Relaxed point defects in Ag2Al2TeS3 (C2)

Each is one defect in a periodic cell, named by the atoms that it adds and removes. Nearby atoms may have rearranged, and its site needn't be the most stable one. Unless it was free, the lattice is the bulk crystal's, which may come from another functional.

Ag in place of one S atom (Ag13Al12S17Te6, charge -4, atomic moments summing to 0.4 μB), loosely relaxed in r2SCAN:
48
Lattice="-3.259 8.6919 -5.3381 -3.259 -8.6919 -5.3381 -12.0361 0 0.0539" pbc="T T T"
Ag -8.523 -0.15 -10.108
S -10.497 1.34 -9.407
S -16.4 -1.241 -9.113
Ag -8.228 2.234 -8.657
Al -5.993 -2.703 -8.622
Al -12.044 0.078 -8.589
S -7.906 -1.61 -8.026
S -13.888 1.289 -7.965
Al -6.327 3.549 -7.629
Al -9.139 4.31 -7.633
Al -9.791 -2.749 -7.397
Al -15.764 0.144 -7.419
S -5.418 -4.263 -7.163
S -11.433 4.626 -6.984
S -11.49 -1.347 -6.871
S -5.298 1.543 -6.786
Ag -7.271 5.717 -6.642
Ag -7.463 0.302 -6.376
Ag -13.196 2.969 -6.134
Ag -13.208 -3.11 -5.944
Te -15.184 -7.019 -5.41
Te -3.299 -1.355 -5.396
Te -9.387 2.011 -5.446
Te -15.295 4.64 -5.365
Te -9.194 -4.181 -5.337
Te -9.338 7.345 -5.338
Ag -6.438 -4.596 -4.847
Ag -11.164 0.09 -4.641
Ag -11.44 5.672 -4.618
Ag -11.381 -5.715 -4.5
Ag -5.342 2.959 -4.548
S -13.176 1.589 -3.892
Ag -5.309 -2.369 -3.769
S -7.431 -0.888 -3.794
S -7.182 4.535 -3.663
S -13.299 -4.288 -3.629
Al -2.853 0.216 -3.351
Al -8.757 -2.65 -3.269
Al -8.797 3.026 -3.17
S -10.748 -1.619 -2.8
S -4.65 1.368 -2.647
S -10.688 4.189 -2.65
Al -12.622 -2.734 -2.187
Al -12.555 2.96 -2.178
Al -6.507 0.222 -2.061
S -2.16 -1.205 -1.731
S -8.169 1.667 -1.449
Ag -10.045 -0.065 -0.96

Ag in place of one Te atom (Ag13Al12S18Te5, charge +3), loosely relaxed in r2SCAN:
48
Lattice="-3.259 8.6919 -5.3381 -3.259 -8.6919 -5.3381 -12.0361 0 0.0539" pbc="T T T"
Ag -8.935 -0.314 -10.034
S -16.351 -1.166 -9.127
S -10.265 1.61 -8.999
Al -6.015 -2.548 -8.632
Al -12.006 0.237 -8.504
S -7.887 -1.473 -8.028
S -7.888 4.108 -7.974
S -13.83 -4.399 -7.908
Al -5.795 3.366 -7.888
S -13.82 1.407 -7.789
Al -9.7 -2.709 -7.47
Al -15.677 0.182 -7.422
Al -9.776 2.97 -7.255
Ag -7.399 -5.373 -7.205
S -5.246 -4.048 -7.09
S -11.434 -1.36 -6.989
S -5.525 1.383 -7.04
S -11.406 4.49 -6.837
Ag -7.322 -0.185 -5.96
Ag -7.171 5.804 -6.046
Ag -13.158 -2.922 -5.928
Ag -13.141 2.9 -5.716
Te -9.17 -4.14 -5.311
Te -15.265 -1.306 -5.321
Te -15.262 4.616 -5.301
Te -9.238 7.511 -5.294
Te -9.26 1.599 -5.176
Ag -5.355 2.888 -4.978
Ag -6.375 -4.695 -4.757
Ag -11.25 -0.295 -4.735
Ag -11.309 5.763 -4.554
Ag -11.174 -5.873 -4.445
S -7.022 4.493 -3.752
Ag -5.039 -2.409 -3.684
S -13.048 -4.216 -3.641
S -7.173 -1.199 -3.617
S -12.946 1.419 -3.634
Al -2.78 0.182 -3.307
Al -8.731 3.121 -3.173
Al -8.753 -2.736 -3.127
S -4.727 1.286 -2.958
Al -12.575 3.439 -2.885
S -10.596 -1.522 -2.635
Al -12.447 -2.647 -2.092
Al -6.551 0.294 -2.016
S -2.119 -1.231 -1.644
S -8.199 1.733 -1.45
Ag -9.687 -0.17 -0.711

Ag in place of one Te atom (Ag13Al12S18Te5, charge -1), loosely relaxed in r2SCAN:
48
Lattice="-3.259 8.6919 -5.3381 -3.259 -8.6919 -5.3381 -12.0361 0 0.0539" pbc="T T T"
Ag -8.792 -0.258 -10.102
S -16.432 -1.101 -9.07
S -10.409 1.677 -8.972
Al -5.881 2.928 -8.665
Al -6.111 -2.49 -8.614
Al -12.069 0.24 -8.458
S -8.001 -1.363 -8.013
S -13.944 1.414 -7.994
S -7.827 4.216 -8.048
Al -15.809 0.283 -7.362
Al -9.747 3.208 -7.422
Al -9.787 -2.639 -7.333
S -5.552 -3.949 -7.047
S -11.411 4.663 -6.865
S -11.526 -1.267 -6.834
S -5.378 1.722 -6.782
Ag -13.301 3.086 -6.165
Ag -6.249 -6.561 -6.098
Ag -7.258 5.74 -6.074
Ag -13.359 -2.961 -6.012
Ag -7.212 0.059 -6.007
Te -3.345 4.738 -5.357
Ag -3.648 -6.828 -5.3
Te -9.008 -4.067 -5.305
Te -3.341 -1.187 -5.343
Te -9.285 1.793 -5.283
Te -9.271 7.534 -5.278
Ag -11.164 -5.633 -4.616
Ag -5.378 -2.983 -4.627
Ag -11.319 0.024 -4.572
Ag -5.393 3.024 -4.526
Ag -11.336 5.84 -4.387
S -13.211 1.693 -3.964
S -13.051 -4.144 -3.71
S -7.099 -1.168 -3.679
S -7.225 4.619 -3.63
Al -2.821 0.336 -3.284
Al -8.802 -2.584 -3.175
Al -8.914 3.174 -3.122
S -4.684 1.474 -2.619
S -10.642 -1.386 -2.536
S -10.868 4.148 -2.528
Al -12.509 -2.618 -2.145
Al -12.915 3.006 -2.122
Al -6.545 0.297 -2.05
S -2.218 -1.248 -1.742
S -8.26 1.701 -1.513
Ag -10.157 0.347 -0.455

Ag in place of one Te atom (Ag13Al12S18Te5, charge -3), loosely relaxed in r2SCAN:
48
Lattice="-3.259 8.6919 -5.3381 -3.259 -8.6919 -5.3381 -12.0361 0 0.0539" pbc="T T T"
S -16.528 -1.093 -9.021
S -10.589 1.814 -8.921
Ag -8.15 0.808 -8.825
Al -6.008 -2.623 -8.507
Al -12.145 0.271 -8.45
Al -6.035 2.754 -8.477
S -14.072 1.408 -8.095
S -7.919 -1.531 -7.887
S -7.843 4.265 -7.893
Al -9.818 3.28 -7.391
Al -9.8 -2.66 -7.304
Al -15.864 0.247 -7.332
S -5.403 -4.274 -7.126
S -11.564 -1.267 -6.89
S -11.452 4.735 -6.856
S -5.354 1.681 -6.552
Ag -13.342 3.074 -6.329
Ag -7.179 6.033 -6.204
Ag -7.225 0.023 -5.958
Ag -5.926 -6.8 -5.922
Ag -13.482 -3.333 -5.842
Ag -3.267 -6.941 -5.351
Te -9.298 -4.188 -5.297
Te -3.268 -1.249 -5.33
Te -9.284 1.817 -5.309
Te -3.266 4.757 -5.343
Te -9.274 7.61 -5.312
Ag -4.954 -3.443 -4.823
Ag -12.639 -6.75 -4.734
Ag -11.335 0.002 -4.647
Ag -11.396 6.043 -4.468
Ag -5.234 3.069 -4.323
S -13.207 1.686 -4.096
S -7.106 4.744 -3.77
S -6.991 -1.26 -3.723
S -13.151 -4.246 -3.524
Al -8.752 -2.647 -3.312
Al -2.692 0.265 -3.285
Al -8.748 3.297 -3.234
S -10.62 -1.518 -2.697
S -10.713 4.307 -2.741
S -4.499 1.419 -2.544
Al -6.422 0.279 -2.169
Al -12.499 2.768 -2.18
Al -12.543 -2.618 -2.126
Ag -10.424 0.881 -1.87
S -7.977 1.83 -1.697
S -2.036 -1.097 -1.611

Ag in place of one Te atom (Ag13Al12S18Te5, charge +2, atomic moments summing to 0.5 μB), loosely relaxed in r2SCAN:
48
Lattice="-3.259 8.6919 -5.3381 -3.259 -8.6919 -5.3381 -12.0361 0 0.0539" pbc="T T T"
Ag -8.952 -0.343 -10.03
S -16.316 -1.165 -9.094
S -10.327 1.548 -9.014
Al -6.006 -2.522 -8.613
Al -12.034 0.166 -8.51
S -7.898 -1.469 -8.009
S -13.827 -4.42 -7.861
S -13.812 1.394 -7.805
Al -5.803 3.596 -7.592
Al -9.713 -2.699 -7.429
Al -15.703 0.23 -7.4
Ag -7.415 -5.344 -7.273
Al -9.785 2.984 -7.34
S -5.255 -4.038 -7.103
S -5.506 1.445 -7.054
S -11.454 -1.368 -6.936
S -11.406 4.497 -6.868
Ag -7.047 5.625 -6.136
Ag -7.273 -0.087 -5.988
Ag -13.145 -2.971 -5.85
Ag -13.106 2.88 -5.731
Te -9.18 -4.149 -5.297
Te -15.246 -1.288 -5.32
Te -15.191 4.639 -5.287
Te -9.184 7.398 -5.316
Te -9.26 1.652 -5.215
Ag -5.33 2.947 -4.899
Ag -6.421 -4.712 -4.809
Ag -11.247 -0.215 -4.717
Ag -11.216 -5.874 -4.454
Ag -11.321 5.701 -4.542
Ag -5.067 -2.41 -3.766
S -7.049 4.495 -3.675
S -13.033 -4.235 -3.611
S -7.192 -1.175 -3.644
S -12.95 1.436 -3.592
Al -2.768 0.182 -3.3
Al -8.752 -2.722 -3.141
Al -8.743 3.105 -3.145
Al -12.604 3.542 -3.033
S -4.709 -4.656 -2.852
S -4.73 1.256 -2.929
S -10.595 -1.514 -2.642
Al -12.443 -2.662 -2.103
Al -6.543 0.243 -1.996
S -2.093 -1.214 -1.644
S -8.199 1.684 -1.441
Ag -9.691 -0.218 -0.692

Ag in place of one Te atom (Ag13Al12S18Te5, charge -2, atomic moments summing to 0.5 μB), relaxed in r2SCAN:
48
Lattice="-3.259 8.6919 -5.3381 -3.259 -8.6919 -5.3381 -12.0361 0 0.0539" pbc="T T T"
S -16.539 -1.067 -9.039
S -10.507 1.78 -8.927
Ag -8.081 0.827 -8.766
Al -5.989 -2.644 -8.52
Al -12.118 0.25 -8.474
Al -6.146 2.827 -8.408
S -14.046 1.392 -8.087
S -7.89 -1.549 -7.89
S -7.885 4.334 -7.854
Al -9.831 3.285 -7.37
Al -9.778 -2.674 -7.31
Al -15.846 0.233 -7.323
S -5.34 -4.305 -7.121
S -11.538 -1.274 -6.898
S -11.483 4.716 -6.862
S -5.341 1.687 -6.569
Ag -13.349 3.053 -6.306
Ag -7.138 6.065 -6.135
Ag -7.208 0.017 -5.959
Ag -6.018 -6.699 -5.914
Ag -13.4 -3.262 -5.884
Te -3.273 4.742 -5.353
Ag -3.262 -6.891 -5.341
Te -9.284 -4.213 -5.311
Te -3.285 -1.29 -5.342
Te -9.278 1.8 -5.313
Te -9.287 7.59 -5.312
Ag -5.042 -3.427 -4.8
Ag -12.537 -6.664 -4.706
Ag -11.345 0.015 -4.659
Ag -11.435 6.043 -4.503
Ag -5.218 3.044 -4.323
S -13.219 1.675 -4.073
S -7.076 4.721 -3.773
S -7.014 -1.264 -3.724
S -13.226 -4.272 -3.556
Al -8.768 -2.664 -3.32
Al -2.725 0.234 -3.316
Al -8.729 3.292 -3.257
S -10.673 4.335 -2.769
S -10.657 -1.545 -2.731
S -4.518 1.397 -2.537
Al -6.45 0.258 -2.151
Al -12.401 2.811 -2.235
Al -12.571 -2.639 -2.133
Ag -10.47 0.827 -1.85
S -8.055 1.793 -1.693
S -2.026 -1.066 -1.604

Ag in place of one Al atom (Ag13Al11S18Te6, charge -2), loosely relaxed in r2SCAN:
48
Lattice="-3.259 8.6919 -5.3381 -3.259 -8.6919 -5.3381 -12.0361 0 0.0539" pbc="T T T"
Ag -8.603 0.04 -10.044
S -16.381 -1.207 -9.021
S -10.398 1.671 -8.967
Al -6.035 -2.624 -8.618
Al -12.06 0.244 -8.487
Ag -5.997 3.208 -8.437
S -7.915 -1.472 -8.051
S -13.949 1.336 -7.94
Al -9.735 -2.656 -7.438
Al -9.842 3.247 -7.396
Al -15.821 0.187 -7.291
S -5.428 -4.136 -7.052
S -11.422 -1.247 -6.901
S -11.62 4.558 -6.867
S -5.405 1.502 -6.71
Ag -7.276 5.744 -6.053
Ag -7.076 -5.853 -5.961
Ag -13.143 -2.959 -6.023
Ag -7.189 -0.114 -6.01
Ag -13.407 2.873 -6.007
Te -3.333 -6.931 -5.397
Te -3.326 4.695 -5.385
Te -9.138 -4.036 -5.322
Te -15.25 -1.298 -5.256
Te -9.243 1.755 -5.335
Te -9.267 7.548 -5.282
Ag -5.402 -2.93 -4.731
Ag -11.204 -5.792 -4.554
Ag -11.294 0.042 -4.605
Ag -5.277 2.863 -4.582
Ag -11.357 5.826 -4.618
S -12.854 -4.041 -3.781
S -13.162 1.633 -3.767
S -7.119 -1.197 -3.657
S -7.087 4.556 -3.707
Al -8.798 -2.622 -3.159
Al -2.77 0.185 -3.236
Al -8.786 3.141 -3.2
S -4.884 -4.237 -2.667
S -10.666 4.286 -2.681
S -10.599 -1.394 -2.609
S -4.596 1.38 -2.595
Al -12.462 -2.616 -2.181
Al -6.499 0.272 -2.062
Al -12.525 3.077 -2.114
S -2.181 -1.29 -1.638
S -8.158 1.713 -1.546
Ag -10.041 0.115 -0.633

Ag in place of one Al atom (Ag13Al11S18Te6, charge -1, atomic moments summing to 0.7 μB), relaxed in r2SCAN:
48
Lattice="-3.259 8.6919 -5.3381 -3.259 -8.6919 -5.3381 -12.0361 0 0.0539" pbc="T T T"
Ag -8.625 0.022 -10.042
S -16.382 -1.222 -9.044
S -10.392 1.669 -8.986
Al -6.042 -2.635 -8.622
Al -12.057 0.238 -8.502
Ag -5.969 3.239 -8.372
S -7.913 -1.475 -8.054
S -13.941 1.347 -7.944
Al -9.743 -2.655 -7.447
Al -9.844 3.232 -7.399
Al -15.795 0.167 -7.324
S -5.45 -4.129 -7.025
S -11.419 -1.238 -6.902
S -11.613 4.552 -6.865
S -5.424 1.453 -6.756
Ag -7.258 5.723 -6.091
Ag -7.11 -5.859 -5.965
Ag -13.161 -2.92 -6.032
Ag -7.206 -0.135 -5.993
Ag -13.371 2.843 -5.974
Te -3.318 4.664 -5.392
Te -3.337 -6.916 -5.325
Te -9.139 -4.021 -5.321
Te -9.235 1.753 -5.333
Te -9.248 7.523 -5.292
Te -15.251 -1.275 -5.25
Ag -5.414 -2.893 -4.737
Ag -11.167 -5.773 -4.564
Ag -11.293 0.05 -4.617
Ag -5.295 2.843 -4.63
Ag -11.347 5.822 -4.621
S -12.87 -4.046 -3.807
S -7.126 -1.199 -3.651
S -13.137 1.636 -3.698
S -7.086 4.553 -3.717
Al -2.776 0.202 -3.223
Al -8.78 3.141 -3.196
Al -8.801 -2.623 -3.149
S -4.88 -4.253 -2.71
S -10.656 4.3 -2.664
S -10.616 -1.394 -2.61
S -4.613 1.395 -2.617
Al -12.465 -2.631 -2.17
Al -6.501 0.269 -2.056
Al -12.524 3.138 -2.097
S -2.159 -1.263 -1.611
S -8.173 1.702 -1.537
Ag -10.057 0.121 -0.645

Al in place of one S atom (Ag12Al13S17Te6, charge +1), relaxed in r2SCAN:
48
Lattice="-3.259 8.6919 -5.3381 -3.259 -8.6919 -5.3381 -12.0361 0 0.0539" pbc="T T T"
Ag -8.549 0.148 -9.882
S -16.425 -1.349 -9.024
S -10.462 1.677 -9.049
Al -6.072 -2.774 -8.62
Al -12.185 0.289 -8.483
S -7.865 -1.521 -8.004
S -14.169 1.3 -7.925
Al -9.773 3.203 -7.507
Al -9.781 -2.573 -7.38
Al -15.997 0.004 -7.234
S -5.487 -4.26 -7.012
S -11.553 4.446 -6.873
S -11.434 -1.122 -6.841
Al -5.875 2.024 -6.55
Ag -13.076 -3.023 -6.209
Ag -7.332 -5.848 -6.065
Ag -6.459 -0.376 -6.139
Ag -7.284 5.888 -6.14
Ag -13.261 2.667 -5.99
Te -8.727 1.75 -5.535
Te -15.296 4.513 -5.394
Te -9.349 -4.084 -5.305
Te -9.336 7.542 -5.27
Te -3.196 -6.857 -5.213
Te -15.125 -1.372 -5.235
Ag -5.456 -2.749 -4.897
Ag -11.385 5.777 -4.68
Ag -11.005 0.124 -4.625
Ag -11.411 -5.86 -4.55
Ag -5.222 3.157 -4.154
S -13.091 -4.006 -3.744
S -7.212 -1.238 -3.708
S -13.001 1.555 -3.68
S -7.147 4.72 -3.738
Al -8.708 3.135 -3.255
Al -2.919 -5.137 -3.212
Al -8.83 -2.718 -3.15
Al -2.69 0.156 -3.226
S -4.884 -4.087 -2.837
S -10.641 4.205 -2.766
S -4.622 1.275 -2.694
S -10.623 -1.455 -2.574
Al -12.519 -2.592 -2.092
Al -6.548 0.198 -2.091
Al -12.485 3.073 -2.06
S -8.17 1.691 -1.61
S -2.132 -1.194 -1.497
Ag -9.977 0.049 -0.588

Al in place of one S atom (Ag12Al13S17Te6, charge +3), loosely relaxed in r2SCAN:
48
Lattice="-3.259 8.6919 -5.3381 -3.259 -8.6919 -5.3381 -12.0361 0 0.0539" pbc="T T T"
Ag -8.576 -0.185 -9.967
S -10.373 1.564 -9.172
S -16.43 -1.23 -9.096
Al -17.032 2.745 -8.692
Al -6.08 -2.62 -8.602
Al -12.047 0.149 -8.591
S -7.896 -1.504 -7.932
S -13.903 1.271 -7.908
Al -9.919 3.135 -7.614
Al -9.771 -2.693 -7.422
Al -15.73 0.02 -7.35
S -5.416 -4.258 -7.028
S -11.575 4.569 -7.009
S -11.449 -1.256 -6.928
S -5.236 1.597 -6.891
Ag -13.323 -2.777 -6.204
Ag -7.288 -5.804 -6.053
Ag -7.156 0.008 -6.035
Ag -13.235 2.839 -5.968
Ag -7.173 6.114 -5.78
Te -9.149 1.832 -5.5
Te -9.508 7.439 -5.363
Te -9.292 -4.08 -5.288
Te -15.277 4.566 -5.271
Te -3.498 -1.476 -5.245
Te -3.536 -6.635 -5.149
Al -4.741 -4.048 -4.819
Ag -11.146 0.031 -4.719
Ag -11.575 5.615 -4.653
Ag -11.304 -5.852 -4.487
Ag -5.293 2.891 -4.512
S -12.977 -3.964 -3.79
S -13.131 1.461 -3.757
S -7.072 4.575 -3.759
S -7.116 -1.176 -3.717
Al -8.789 3.18 -3.289
Al -8.876 -2.541 -3.239
Al -2.842 0.116 -3.214
Ag -5.756 -3.198 -2.741
S -10.694 4.261 -2.71
S -10.651 -1.322 -2.579
S -4.654 1.339 -2.641
Al -12.483 3.002 -2.265
Al -6.6 0.306 -2.083
Al -12.401 -2.621 -2.017
S -2.146 -1.294 -1.585
S -8.27 1.76 -1.581
Ag -10.045 0.196 -0.554

Al in place of one S atom (Ag12Al13S17Te6, charge -1), loosely relaxed in r2SCAN:
48
Lattice="-3.259 8.6919 -5.3381 -3.259 -8.6919 -5.3381 -12.0361 0 0.0539" pbc="T T T"
Ag -8.36 -0.07 -9.939
S -16.294 -1.418 -9.173
S -10.194 1.642 -9.045
Al -6.028 -2.703 -8.655
Al -11.901 0.257 -8.542
S -13.796 1.337 -8.049
S -7.746 -1.438 -7.874
Al -15.736 0.173 -7.577
Al -9.748 3.211 -7.466
Al -9.645 -2.613 -7.428
S -5.405 -4.149 -7.033
S -11.302 -1.181 -6.894
Al -5.433 1.831 -6.901
S -11.569 4.459 -6.928
Ag -13.142 -2.778 -6.15
Ag -7.207 5.756 -6.059
Ag -13.439 2.864 -6.032
Ag -7.12 -5.693 -5.885
Ag -6.894 0.299 -5.556
Te -3.511 4.517 -5.384
Te -15.278 -6.828 -5.279
Te -9.255 -4.035 -5.287
Te -15.202 -1.155 -5.328
Te -9.333 1.783 -5.334
Te -9.233 7.489 -5.257
Ag -5.394 -2.664 -4.879
Ag -11.243 5.638 -4.699
Ag -11.342 -5.778 -4.551
Ag -11.316 -0.011 -4.525
Ag -5.522 2.503 -4.498
S -13.084 -3.976 -3.851
S -13.13 1.657 -3.736
S -7.033 4.593 -3.691
S -7.14 -1.245 -3.561
Al -2.866 -5.217 -3.258
Al -2.758 0.223 -3.222
Al -8.729 3.162 -3.207
Al -8.831 -2.659 -3.129
S -4.831 -4.116 -2.819
S -10.607 4.29 -2.638
S -10.653 -1.476 -2.53
S -4.537 1.374 -2.426
Al -12.537 -2.664 -2.113
Al -12.492 3.119 -2.126
Al -6.461 0.253 -2.006
S -2.145 -1.231 -1.583
S -8.144 1.698 -1.56
Ag -9.974 0.111 -0.584

Al in place of one S atom (Ag12Al13S17Te6, charge -3), loosely relaxed in r2SCAN:
48
Lattice="-3.259 8.6919 -5.3381 -3.259 -8.6919 -5.3381 -12.0361 0 0.0539" pbc="T T T"
Ag -8.636 0.205 -10.083
S -16.313 -1.311 -9.117
S -10.32 1.648 -8.734
Al -6.066 -2.596 -8.625
Al -12.031 0.246 -8.415
S -7.896 -1.388 -8
S -13.912 1.408 -7.961
Al -15.796 0.247 -7.512
Al -9.513 3.65 -7.548
Al -9.721 -2.605 -7.375
S -5.495 -4.235 -7.181
S -5.464 1.651 -7.248
S -11.505 -1.316 -6.817
S -11.598 4.574 -6.844
Ag -13.501 3.068 -6.035
Ag -7.369 4.179 -6.019
Ag -13.455 -2.827 -5.913
Ag -7.171 0.214 -5.935
Ag -7.202 -6.172 -5.782
Te -3.562 -1.158 -5.418
Te -3.534 4.728 -5.37
Te -15.258 -6.849 -5.347
Te -8.996 -3.96 -5.285
Te -9.323 1.834 -5.236
Te -8.948 7.533 -5.236
Ag -5.315 2.515 -4.863
Ag -11.099 5.877 -4.699
Ag -5.236 -4.389 -4.642
Ag -11.269 0.005 -4.595
Ag -11.06 -5.624 -4.549
S -13.143 1.654 -3.883
S -12.974 -4.123 -3.762
S -7.182 -1.061 -3.621
S -7.045 4.452 -3.481
Al -2.802 0.248 -3.352
Al -3.044 -5.041 -3.151
Al -8.74 -2.581 -3.087
Al -8.785 3.078 -3.035
S -4.636 1.446 -2.654
Al -4.629 -3.019 -2.628
S -10.659 -1.478 -2.623
S -10.656 4.309 -2.633
Al -12.574 -2.59 -2.176
Al -12.525 3.086 -2.215
Al -6.471 0.245 -1.959
S -2.113 -1.082 -1.698
S -8.161 1.656 -1.361
Ag -10.05 0.022 -0.662

Al in place of one S atom (Ag12Al13S17Te6, charge +2, atomic moments summing to 0.5 μB), relaxed in r2SCAN:
48
Lattice="-3.259 8.6919 -5.3381 -3.259 -8.6919 -5.3381 -12.0361 0 0.0539" pbc="T T T"
Ag -8.566 0.083 -9.855
S -16.433 -1.34 -9.122
S -10.437 1.681 -9.054
Al -6.088 -2.754 -8.638
Al -12.156 0.299 -8.497
S -7.818 -1.459 -7.925
S -14.132 1.357 -7.946
Al -9.783 3.172 -7.474
Al -9.762 -2.531 -7.35
Al -15.852 -0.024 -7.397
S -5.472 -4.241 -7.035
S -11.534 4.459 -6.874
S -11.462 -1.11 -6.832
Al -6.071 1.954 -6.475
Ag -7.314 -5.814 -6.054
Ag -13.144 -2.947 -6.135
Ag -6.166 -0.557 -6.073
Ag -7.274 5.949 -6.083
Ag -13.278 2.761 -5.988
Te -8.755 1.741 -5.482
Te -15.362 4.525 -5.407
Te -3.229 -6.926 -5.282
Te -9.34 -4.074 -5.308
Te -3.245 -1.329 -5.293
Te -9.354 7.562 -5.267
Ag -5.5 -2.985 -4.78
Ag -11.351 5.747 -4.667
Ag -11.418 -5.827 -4.597
Ag -11.042 0.088 -4.611
Ag -5.283 3.146 -4.172
S -13.131 -4.011 -3.765
S -7.172 -1.256 -3.702
S -13.006 1.578 -3.728
S -7.144 4.766 -3.711
Al -2.904 -5.24 -3.33
Al -8.82 -2.717 -3.157
Al -2.7 0.219 -3.225
Al -8.708 3.187 -3.229
S -4.792 -4.174 -2.714
S -4.628 1.315 -2.68
S -10.64 4.248 -2.721
S -10.632 -1.477 -2.598
Al -12.542 -2.581 -2.103
Al -6.54 0.206 -2.087
Al -12.488 3.085 -2.098
S -8.156 1.711 -1.615
S -2.144 -1.169 -1.534
Ag -9.94 0.072 -0.691

Al in place of one S atom (Ag12Al13S17Te6, charge -2, atomic moments summing to 0.4 μB), relaxed in r2SCAN:
48
Lattice="-3.259 8.6919 -5.3381 -3.259 -8.6919 -5.3381 -12.0361 0 0.0539" pbc="T T T"
Ag -8.67 0.133 -10.145
S -16.327 -1.29 -9.105
S -10.306 1.693 -8.765
Al -6.083 -2.583 -8.634
Al -12.007 0.264 -8.433
S -7.897 -1.358 -8.004
S -13.914 1.385 -7.964
Al -15.82 0.26 -7.505
Al -9.652 3.648 -7.497
Al -9.707 -2.584 -7.36
S -5.512 -4.235 -7.2
S -5.484 1.689 -7.22
S -11.498 -1.289 -6.836
S -11.66 4.603 -6.803
Ag -13.525 3.013 -6.02
Ag -7.411 4.157 -5.956
Ag -13.467 -2.775 -5.94
Ag -7.147 0.125 -5.873
Ag -7.224 -6.124 -5.807
Te -3.591 -1.151 -5.402
Te -3.513 4.744 -5.392
Te -15.317 -6.841 -5.332
Te -9.012 -3.942 -5.262
Te -9.262 1.849 -5.26
Te -8.936 7.543 -5.251
Ag -5.296 2.566 -4.842
Ag -5.183 -4.434 -4.672
Ag -11.247 0.022 -4.651
Ag -11.095 5.916 -4.666
Ag -11.03 -5.677 -4.573
S -13.116 1.637 -3.864
S -12.902 -4.096 -3.808
S -7.071 -1.151 -3.575
Al -2.81 0.271 -3.358
S -7.025 4.45 -3.443
Al -2.879 -5.069 -3.193
Al -8.76 -2.556 -3.072
Al -8.783 3.099 -3.029
S -4.639 1.471 -2.655
Al -4.599 -3.222 -2.623
S -10.662 -1.409 -2.629
S -10.656 4.32 -2.631
Al -12.556 -2.569 -2.193
Al -12.529 3.108 -2.222
Al -6.47 0.27 -1.957
S -2.228 -1.175 -1.75
S -8.196 1.635 -1.383
Ag -10.078 0.03 -0.612

Al in place of one Te atom (Ag12Al13S18Te5, charge +1), loosely relaxed in r2SCAN:
48
Lattice="-3.259 8.6919 -5.3381 -3.259 -8.6919 -5.3381 -12.0361 0 0.0539" pbc="T T T"
Ag -8.57 -0.045 -10.019
S -16.471 -1.115 -9.052
S -10.257 1.648 -9.075
Al -6.037 -2.667 -8.553
Al -12.012 0.244 -8.552
Al -5.996 2.979 -8.428
S -7.887 -1.473 -7.991
S -13.896 1.399 -8.031
S -7.846 4.261 -7.983
Al -9.772 -2.644 -7.428
Al -9.729 3.154 -7.413
Al -15.737 0.263 -7.349
S -5.372 -4.18 -6.983
S -11.46 -1.232 -6.92
S -11.418 4.586 -6.915
S -5.345 1.651 -6.73
Ag -13.254 2.983 -6.15
Ag -7.18 5.849 -6.081
Ag -7.17 -5.745 -6.006
Ag -13.219 -2.951 -6.027
Ag -7.192 0.002 -6.012
Al -15.28 -6.892 -5.292
Te -9.267 -4.058 -5.312
Te -3.269 -1.254 -5.345
Te -9.274 1.715 -5.312
Te -3.266 4.657 -5.345
Te -9.283 7.506 -5.314
Ag -11.372 -5.729 -4.613
Ag -5.347 -2.967 -4.618
Ag -11.358 0.002 -4.624
Ag -11.394 5.852 -4.551
Ag -5.31 2.974 -4.486
S -13.215 1.642 -3.912
S -13.176 -4.168 -3.658
S -7.093 -1.225 -3.709
S -7.137 4.591 -3.718
Al -2.825 0.259 -3.287
Al -8.776 -2.64 -3.2
Al -8.824 3.158 -3.216
S -10.714 4.26 -2.653
S -10.665 -1.472 -2.644
S -4.661 1.402 -2.599
Al -12.556 2.966 -2.217
Al -12.52 -2.66 -2.084
Al -6.544 0.248 -2.075
S -2.1 -1.122 -1.587
S -8.296 1.658 -1.548
Ag -9.988 -0.037 -0.623

Al in place of one Te atom (Ag12Al13S18Te5, charge +3), relaxed in r2SCAN:
48
Lattice="-3.259 8.6919 -5.3381 -3.259 -8.6919 -5.3381 -12.0361 0 0.0539" pbc="T T T"
Ag -8.363 -0.335 -10.151
S -10.265 1.743 -9.135
S -16.387 -1.2 -9.022
Al -6.061 -2.603 -8.579
Al -12.039 0.194 -8.639
S -7.908 -1.427 -8.006
S -13.836 1.441 -8.04
S -14.006 -4.495 -7.806
Al -5.77 3.583 -7.627
Al -9.778 -2.624 -7.452
Al -15.669 0.265 -7.421
Al -9.838 3.196 -7.375
S -11.413 -1.16 -6.958
S -5.521 1.475 -7.018
S -5.515 -4.069 -6.91
S -11.474 4.622 -6.863
Ag -7.327 -5.711 -6.111
Ag -13.13 -2.88 -6.071
Ag -13.155 2.811 -5.981
Ag -7.29 -0.093 -5.915
Ag -6.925 5.744 -5.878
Te -9.176 7.459 -5.4
Te -9.357 -4.008 -5.314
Te -15.156 -1.156 -5.324
Te -9.268 1.767 -5.327
Te -15.222 4.653 -5.34
Ag -5.416 3.041 -4.926
Al -4.887 -6.285 -4.828
Ag -5.3 -2.647 -4.729
Ag -11.395 0.095 -4.685
Ag -11.375 -5.766 -4.635
Ag -11.291 5.819 -4.464
S -7.085 -1.239 -3.68
S -7.155 4.51 -3.664
S -13.123 -4.141 -3.617
S -13.136 1.667 -3.603
Al -2.859 0.319 -3.28
Al -8.801 -2.622 -3.192
S -4.657 -4.669 -3.067
Al -8.882 3.091 -3.133
S -4.719 1.516 -2.79
S -10.635 -1.373 -2.702
Al -12.417 -2.586 -2.132
Al -6.516 0.292 -2.104
Al -12.667 3.099 -1.955
S -2.194 -1.249 -1.705
S -8.271 1.612 -1.519
Ag -9.709 -0.309 -0.628
